Relaxed structures from a DFT study of a free-standing (-111) film of 5 cation layers cut from monoclinic (P21/c) Hf0.5Zr0.5O2; Hf and Zr in alternate planes, with 5 H2O taken up on each face per 44 Å² cell

They can include metastable forms, forms that only their symmetry keeps from distorting, and reference structures, such as a clean host or a free molecule. Many lattices were held, and may come from another functional. Learned potentials proposed many of the starting structures, and made any amorphous part.

A film (20 H, 10 Hf, 50 O and 10 Zr atoms), relaxed in r2SCAN+rVV10:
90
Lattice="6.7262 0 0 3.2387 6.5365 0 0 0 35.3" pbc="T T F"
H 8.164 5.766 6.999
O 8.657 5.872 7.815
H 5.251 0.265 8.186
H 3.33 5.126 8.321
O 7.64 2.273 8.453
H 6.716 2.009 8.65
H 4.682 2.324 8.815
O 4.065 4.677 8.811
H 4.823 5.292 8.769
H 1.851 1.11 8.863
O 5.012 1.465 9.111
H 7.846 3.021 9.063
H 3.384 0.718 9.174
O 2.45 0.415 9.31
H 8.219 4.986 9.401
O 8.345 4.335 10.114
O 5.564 3.597 10.733
O 0.167 0.13 10.858
Zr 3.641 4.483 11.088
O 3.343 2.433 11.158
Hf 5.383 1.559 11.274
O 7.268 6.511 11.5
Zr 2.06 0.882 11.559
Hf 7.041 4.507 11.826
O 7.339 2.337 12.099
O 5.124 5.424 12.366
O 2.305 4.58 12.653
O 5.128 1.896 13.312
O 2.348 1.142 13.708
O 6.847 4.273 13.938
Zr 7.077 2.055 14.23
O 0.179 0.02 14.402
Hf 5.349 5.674 14.523
Zr 8.84 4.99 14.662
O 4.065 4.094 14.777
Hf 3.854 2.071 14.914
O 7.321 6.422 15.248
O 1.881 2.979 15.448
O 5.777 2.193 15.81
O 5.142 6.041 16.51
O 9.086 5.258 16.886
O 3.611 1.857 17.068
Zr 7.101 6.184 17.394
O 6.911 4.145 17.546
Hf 2.12 3.252 17.656
Zr 5.596 2.586 17.821
O 7.545 1.682 17.906
Hf 3.845 6.199 18.092
O 4.091 4.004 18.419
O 5.368 0.58 18.615
O 5.784 6.335 18.961
O 1.921 3.571 19.664
O 5.852 2.836 20.05
O 3.616 5.973 20.225
Zr 3.864 3.762 20.566
Hf 5.611 0.833 20.829
O 3.686 1.736 20.777
Zr 2.374 0.152 20.963
O 7.546 5.79 20.994
Hf 7.346 3.781 21.244
O 0.869 1.571 21.565
O 5.382 4.692 21.775
O 2.543 4.029 22.137
O 5.439 1.061 22.851
O 2.614 0.355 23.165
O 7.095 3.486 23.349
Zr 0.677 1.292 23.678
Hf 5.684 4.893 23.987
O 4.341 3.307 24.088
Zr 2.356 4.253 24.153
O 3.77 5.833 24.208
Hf 4.076 1.301 24.399
O 7.581 5.678 24.664
O 2.145 2.249 24.766
O 6.054 1.569 25.397
H 6.009 2.474 25.755
O 5.554 4.544 26.083
H 4.009 4.296 26.449
O 3.005 4.185 26.47
H 0.489 0.83 26.554
O 3.661 1.228 26.592
H 6.305 4.853 26.599
H 2.894 3.247 26.694
H 2.719 1.012 26.837
H 4.597 6.112 26.801
H 4.269 0.637 27.129
O 1.165 0.457 27.167
H 8.802 5.439 27.42
O 8.416 6.137 27.985
H 5.965 0.063 28.301

A film (20 H, 10 Hf, 50 O and 10 Zr atoms), relaxed in r2SCAN+rVV10:
90
Lattice="6.7262 0 0 3.2387 6.5365 0 0 0 35" pbc="T T F"
H 8.202 5.752 7.002
O 8.688 5.852 7.823
H 5.282 0.243 8.197
H 3.357 5.103 8.335
O 7.67 2.251 8.462
H 6.747 1.986 8.66
H 4.71 2.301 8.831
O 4.09 4.653 8.827
H 4.85 5.264 8.784
H 1.88 1.086 8.877
O 5.043 1.443 9.127
H 7.876 2.998 9.072
H 3.412 0.695 9.19
O 2.478 0.392 9.327
H 8.243 4.966 9.419
O 8.371 4.315 10.131
O 5.59 3.578 10.749
O 0.194 0.108 10.875
Zr 3.666 4.461 11.105
O 3.369 2.41 11.17
Hf 5.409 1.538 11.289
O 7.295 6.49 11.52
Zr 2.085 0.86 11.574
Hf 7.066 4.485 11.844
O 7.365 2.316 12.113
O 5.151 5.403 12.385
O 2.333 4.553 12.672
O 5.153 1.885 13.327
O 2.374 1.126 13.723
O 6.872 4.253 13.956
Zr 7.106 2.036 14.246
O 0.204 0 14.403
Hf 5.374 5.657 14.542
Zr 8.865 4.976 14.679
O 4.096 4.078 14.813
Hf 3.882 2.051 14.929
O 7.343 6.405 15.259
O 1.909 2.962 15.464
O 5.807 2.152 15.828
O 5.162 6.062 16.525
O 9.109 5.259 16.898
O 3.636 1.843 17.086
Zr 7.124 6.177 17.414
O 6.929 4.131 17.51
Hf 2.144 3.248 17.661
Zr 5.62 2.581 17.832
O 0.852 1.68 17.959
Hf 3.869 6.192 18.109
O 4.111 4.001 18.41
O 5.394 0.572 18.633
O 5.813 6.273 18.994
O 1.93 3.647 19.656
O 5.87 2.862 20.049
O 3.632 5.976 20.248
Zr 3.889 3.776 20.556
O 3.694 1.734 20.677
Hf 5.625 0.852 20.84
Zr 2.385 0.179 20.986
O 7.584 5.813 21.104
Hf 7.364 3.787 21.244
O 0.871 1.593 21.553
O 5.403 4.705 21.786
O 2.582 3.897 22.141
O 5.414 1.261 22.84
O 2.632 0.478 23.182
O 7.109 3.519 23.365
Zr 0.685 1.363 23.697
O 3.744 5.858 23.866
Hf 5.695 4.97 23.958
Zr 2.375 4.318 24.118
Hf 4.119 1.358 24.432
O 4.381 3.406 24.35
O 7.612 5.727 24.526
O 2.154 2.316 24.882
O 6.077 1.389 25.365
H 6.106 1.988 26.138
O 5.498 5.319 26.054
H 4.554 5.358 26.288
O 2.738 4.982 26.404
H 1.884 2.511 26.482
H 8.907 5.777 26.459
H 6.362 6.47 26.486
O 3.726 0.763 26.609
H 5.817 4.014 26.979
H 2.392 4.284 27.02
H 3.19 1.37 27.15
O 1.955 2.715 27.461
O 5.994 3.168 27.494
H 7.755 2.763 27.764
H 5.196 2.984 27.998

A film (20 H, 10 Hf, 50 O and 10 Zr atoms), relaxed in r2SCAN+rVV10:
90
Lattice="6.7262 0 0 3.2387 6.5365 0 0 0 35.7" pbc="T T F"
H 8.19 5.772 6.987
O 8.678 5.874 7.806
H 5.271 0.265 8.18
H 3.349 5.125 8.319
O 7.657 2.276 8.443
H 6.735 2.009 8.643
H 4.702 2.325 8.815
O 4.083 4.676 8.809
H 4.841 5.29 8.766
H 1.87 1.113 8.858
O 5.033 1.467 9.111
H 7.863 3.022 9.055
H 3.404 0.723 9.171
O 2.47 0.42 9.308
H 8.237 4.989 9.402
O 8.365 4.337 10.115
O 5.585 3.6 10.734
O 0.188 0.133 10.858
Zr 3.66 4.485 11.09
O 3.364 2.436 11.159
Hf 5.403 1.562 11.274
O 7.288 6.513 11.499
Zr 2.08 0.884 11.556
Hf 7.061 4.509 11.827
O 7.361 2.34 12.099
O 5.145 5.427 12.367
O 2.326 4.584 12.655
O 5.151 1.898 13.313
O 2.371 1.146 13.708
O 6.869 4.277 13.94
Zr 7.101 2.059 14.232
O 0.202 0.024 14.406
Hf 5.372 5.679 14.525
Zr 8.863 4.994 14.665
O 4.089 4.099 14.778
Hf 3.878 2.076 14.915
O 7.345 6.426 15.25
O 1.905 2.983 15.451
O 5.801 2.198 15.812
O 5.167 6.045 16.512
O 9.112 5.264 16.889
O 3.637 1.863 17.071
Zr 7.128 6.192 17.396
O 6.938 4.151 17.549
Hf 2.147 3.258 17.661
Zr 5.623 2.593 17.824
O 0.845 1.689 17.91
Hf 3.872 6.205 18.094
O 4.117 4.01 18.424
O 5.394 0.586 18.618
O 5.81 6.343 18.964
O 1.948 3.577 19.669
O 5.879 2.842 20.053
O 3.643 5.98 20.228
Zr 3.892 3.769 20.571
Hf 5.639 0.84 20.831
O 3.714 1.743 20.784
Zr 2.4 0.158 20.968
O 7.573 5.798 20.997
Hf 7.371 3.789 21.249
O 0.897 1.578 21.571
O 5.41 4.7 21.78
O 2.569 4.04 22.14
O 5.47 1.066 22.852
O 2.641 0.361 23.171
O 7.122 3.493 23.354
Zr 0.706 1.299 23.687
Hf 5.718 4.899 24.001
O 4.371 3.314 24.085
Zr 2.388 4.263 24.153
O 3.803 5.84 24.214
Hf 4.105 1.31 24.391
O 7.616 5.688 24.664
O 2.173 2.264 24.766
O 6.069 1.566 25.404
H 6.03 2.469 25.767
O 5.586 4.537 26.091
H 4.086 4.3 26.442
O 3.072 4.18 26.476
H 0.475 0.807 26.601
O 3.649 1.226 26.586
H 2.968 3.234 26.668
H 6.314 4.825 26.659
H 2.685 1.019 26.786
H 4.615 6.102 26.786
H 4.173 0.538 27.067
O 1.2 0.446 27.158
H 8.668 5.187 27.329
O 7.91 5.618 27.785
H 8.156 5.653 28.713

A film (20 H, 10 Hf, 50 O and 10 Zr atoms), relaxed in r2SCAN+rVV10:
90
Lattice="6.7262 0 0 3.2387 6.5365 0 0 0 36.2" pbc="T T F"
H 5.413 2.959 6.996
O 5.539 3.041 7.945
H 6.537 2.913 8.129
O 7.996 2.639 8.533
H 4.542 4.274 8.829
H 1.57 1.776 8.905
H 5.181 1.751 8.867
H 8.175 3.277 9.266
O 4.03 4.959 9.309
H 5.979 0.511 9.437
H 4.663 5.759 9.395
O 5.14 0.995 9.519
H 3.163 0.488 9.554
O 2.237 0.44 9.828
H 8.221 5.206 10.034
O 8.337 4.39 10.536
O 5.57 3.519 11.137
O 0.104 0.096 11.358
O 3.359 2.399 11.533
Zr 3.65 4.453 11.507
Hf 5.356 1.537 11.796
Zr 2.044 0.847 11.929
O 7.256 6.48 11.985
Hf 7.029 4.461 12.262
O 7.343 2.309 12.542
O 5.119 5.376 12.779
O 2.304 4.517 13.085
O 5.133 1.889 13.771
O 2.359 1.123 14.153
O 6.846 4.245 14.375
Zr 7.109 2.031 14.677
O 3.421 6.531 14.802
Hf 5.357 5.659 14.949
Zr 8.849 4.973 15.084
O 4.076 4.075 15.231
Hf 3.851 2.048 15.368
O 7.329 6.399 15.676
O 1.889 2.963 15.893
O 5.794 2.138 16.255
O 5.143 6.067 16.933
O 9.093 5.259 17.314
O 3.616 1.842 17.51
Zr 7.111 6.172 17.826
O 6.913 4.129 17.926
Hf 2.127 3.252 18.088
Zr 5.604 2.581 18.254
O 0.84 1.681 18.392
Hf 3.854 6.191 18.522
O 4.093 4.002 18.83
O 5.378 0.571 19.05
O 5.8 6.261 19.406
O 1.91 3.668 20.078
O 5.855 2.868 20.466
O 3.618 5.983 20.665
Zr 3.871 3.783 20.983
O 3.673 1.739 21.073
Hf 5.61 0.861 21.249
Zr 2.37 0.182 21.394
O 7.571 5.825 21.531
Hf 7.348 3.799 21.666
O 0.857 1.605 21.966
O 5.392 4.708 22.201
O 2.564 3.897 22.57
O 5.386 1.313 23.242
O 2.624 0.47 23.579
O 7.09 3.551 23.797
Zr 0.681 1.371 24.098
O 3.716 5.868 24.223
Hf 5.669 4.987 24.381
Zr 2.344 4.319 24.559
Hf 4.092 1.381 24.816
O 4.372 3.432 24.789
O 7.569 5.764 25.019
O 2.143 2.316 25.241
O 6.062 1.31 25.785
H 6.161 1.984 26.489
O 5.382 5.252 26.496
H 9.259 6.013 26.607
O 2.865 5.102 26.75
H 3.89 5.205 26.751
H 5.961 5.911 26.899
O 3.748 1.353 27.119
H 2.976 1.907 27.361
H 5.684 3.864 27.39
H 4.509 1.772 27.572
H 2.225 3.951 27.804
O 5.858 3.013 27.88
H 6.788 3.062 28.17
O 1.922 3.16 28.319
H 2.276 3.288 29.204

A film (20 H, 10 Hf, 50 O and 10 Zr atoms), relaxed in r2SCAN+rVV10:
90
Lattice="6.7262 0 0 3.2387 6.5365 0 0 0 35.9" pbc="T T F"
H 2.462 2.43 6.996
O 2.153 2.841 7.808
H 7.062 3.197 7.946
O 6.134 3.21 8.25
H 2.163 2.099 8.497
H 3.186 4.096 8.476
H 4.733 4.273 8.519
H 5.217 1.684 8.656
O 3.902 4.636 8.893
H 1.579 0.215 9.097
H 3.876 0.942 9.199
H 6.188 3.359 9.23
O 4.868 1.015 9.282
O 2.232 0.818 9.475
H 8.254 5.251 9.761
O 8.352 4.426 10.259
O 5.606 3.529 10.795
O 0.135 0.091 11.057
Zr 3.637 4.469 11.217
O 3.382 2.431 11.326
Hf 5.374 1.515 11.478
Zr 2.055 0.875 11.63
O 7.249 6.493 11.672
Hf 7.053 4.472 11.964
O 7.347 2.318 12.242
O 5.136 5.372 12.47
O 2.31 4.542 12.796
O 5.148 1.868 13.465
O 2.36 1.122 13.856
O 6.856 4.246 14.079
Zr 7.113 2.029 14.377
O 3.429 6.529 14.514
Hf 5.363 5.657 14.648
Zr 8.854 4.973 14.799
O 4.084 4.07 14.923
Hf 3.861 2.045 15.062
O 7.334 6.4 15.38
O 1.897 2.962 15.596
O 5.799 2.141 15.955
O 5.15 6.058 16.636
O 9.099 5.256 17.019
O 3.622 1.84 17.209
Zr 7.114 6.17 17.531
O 6.919 4.126 17.631
Hf 2.132 3.247 17.79
Zr 5.608 2.579 17.955
O 0.845 1.678 18.092
Hf 3.859 6.188 18.224
O 4.098 3.999 18.533
O 5.383 0.569 18.752
O 5.804 6.26 19.11
O 1.915 3.664 19.781
O 5.86 2.866 20.169
O 3.622 5.981 20.367
Zr 3.876 3.78 20.685
O 3.678 1.737 20.777
Hf 5.614 0.859 20.952
Zr 2.373 0.18 21.099
O 7.575 5.823 21.234
Hf 7.352 3.796 21.368
O 0.861 1.603 21.67
O 5.395 4.706 21.904
O 2.568 3.895 22.273
O 5.39 1.31 22.946
O 2.627 0.468 23.283
O 7.093 3.549 23.499
Zr 0.684 1.369 23.803
O 3.72 5.867 23.927
Hf 5.673 4.984 24.084
Zr 2.348 4.317 24.26
Hf 4.095 1.38 24.52
O 4.375 3.43 24.49
O 7.572 5.762 24.722
O 2.146 2.314 24.945
O 6.065 1.309 25.49
H 6.163 1.982 26.196
O 5.386 5.247 26.199
H 9.262 6.009 26.312
O 2.868 5.098 26.454
H 3.893 5.2 26.455
H 5.965 5.905 26.603
O 3.749 1.35 26.821
H 2.976 1.903 27.062
H 5.682 3.859 27.101
H 4.509 1.769 27.277
H 2.224 3.945 27.506
O 5.854 3.01 27.595
H 6.785 3.057 27.881
O 1.92 3.155 28.021
H 2.278 3.282 28.904

A film (20 H, 10 Hf, 50 O and 10 Zr atoms), relaxed in r2SCAN+rVV10:
90
Lattice="6.7262 0 0 3.2387 6.5365 0 0 0 36.3" pbc="T T F"
H 3.576 2.388 7.013
O 3.484 2.666 7.927
H 2.524 2.551 8.161
H 4.023 4.23 8.757
O 7.737 2.223 8.904
H 4.579 1.815 9.072
H 6.092 1.462 9.211
H 1.498 1.443 9.31
O 3.865 4.952 9.386
H 4.632 5.61 9.416
O 5.197 1.223 9.553
H 7.834 2.962 9.555
H 3.235 0.224 9.718
O 2.305 0.214 9.967
H 8.295 5.106 10.054
O 8.305 4.323 10.619
O 5.549 3.531 11.235
O 0.117 0.09 11.468
O 3.346 2.366 11.571
Zr 3.633 4.441 11.599
Hf 5.365 1.521 11.858
Zr 2.05 0.824 12.048
O 7.28 6.469 12.09
Hf 7.021 4.453 12.347
O 7.342 2.307 12.619
O 5.119 5.362 12.885
O 2.308 4.487 13.173
O 5.127 1.898 13.843
O 2.356 1.114 14.232
O 6.848 4.237 14.466
Zr 7.1 2.026 14.755
O 3.416 6.523 14.882
Hf 5.355 5.647 15.039
Zr 8.846 4.965 15.172
O 4.074 4.069 15.332
Hf 3.852 2.041 15.447
O 7.326 6.394 15.759
O 1.888 2.951 15.974
O 5.791 2.126 16.336
O 5.14 6.069 17.02
O 9.09 5.254 17.397
O 3.615 1.837 17.594
Zr 7.108 6.168 17.91
O 6.909 4.123 18.001
Hf 2.124 3.245 18.169
Zr 5.601 2.577 18.335
O 0.837 1.678 18.479
Hf 3.851 6.186 18.606
O 4.091 3.998 18.912
O 5.376 0.566 19.133
O 5.798 6.253 19.491
O 1.908 3.667 20.159
O 5.854 2.865 20.548
O 3.616 5.98 20.749
Zr 3.87 3.78 21.064
O 3.672 1.736 21.154
Hf 5.608 0.858 21.333
Zr 2.368 0.179 21.478
O 7.57 5.823 21.617
Hf 7.346 3.795 21.748
O 0.856 1.602 22.048
O 5.391 4.704 22.283
O 2.563 3.892 22.653
O 5.385 1.311 23.326
O 2.623 0.468 23.662
O 7.089 3.548 23.88
Zr 0.68 1.368 24.181
O 3.716 5.866 24.306
Hf 5.669 4.984 24.464
Zr 2.344 4.316 24.64
Hf 4.091 1.379 24.901
O 4.371 3.43 24.872
O 7.568 5.762 25.102
O 2.143 2.313 25.324
O 6.062 1.308 25.869
H 6.162 1.981 26.574
O 5.382 5.248 26.579
H 9.258 6.008 26.693
O 2.865 5.097 26.834
H 3.89 5.2 26.835
H 5.961 5.906 26.982
O 3.749 1.35 27.205
H 2.976 1.903 27.447
H 5.683 3.859 27.478
H 4.51 1.768 27.658
H 2.225 3.946 27.887
O 5.856 3.01 27.97
H 6.787 3.057 28.258
O 1.922 3.155 28.403
H 2.277 3.283 29.287
